Relaxed structures from a DFT study of gaseous Ga(OH2); name: aquagallium

They can include metastable forms and fragments. An ion may have rearranged or come apart. Learned potentials proposed many of the starting structures.

The neutral form of Ga(OH2) (1 Ga, 2 H and 1 O atoms, doublet), relaxed in ωB97X-D3(BJ):
4
pbc="F F F"
Ga -0.068 -1.458 -1.469
O 0.063 0.116 0.414
H -0.739 0.55 0.72
H 0.744 0.791 0.334

The cation of Ga(OH2) (1 Ga, 2 H and 1 O atoms, charge +1, singlet), relaxed in ωB97X-D3(BJ):
4
pbc="F F F"
Ga -0.061 -1.428 -1.348
O 0.008 0.197 0.186
H -0.722 0.486 0.752
H 0.774 0.745 0.41

The anion of Ga(OH2) (1 Ga, 2 H and 1 O atoms, charge -1, triplet), relaxed in ωB97X-D3(BJ):
4
pbc="F F F"
Ga -0.14 -1.518 -1.857
O 0.088 0.767 0.943
H -0.703 0.342 0.579
H 0.755 0.41 0.336
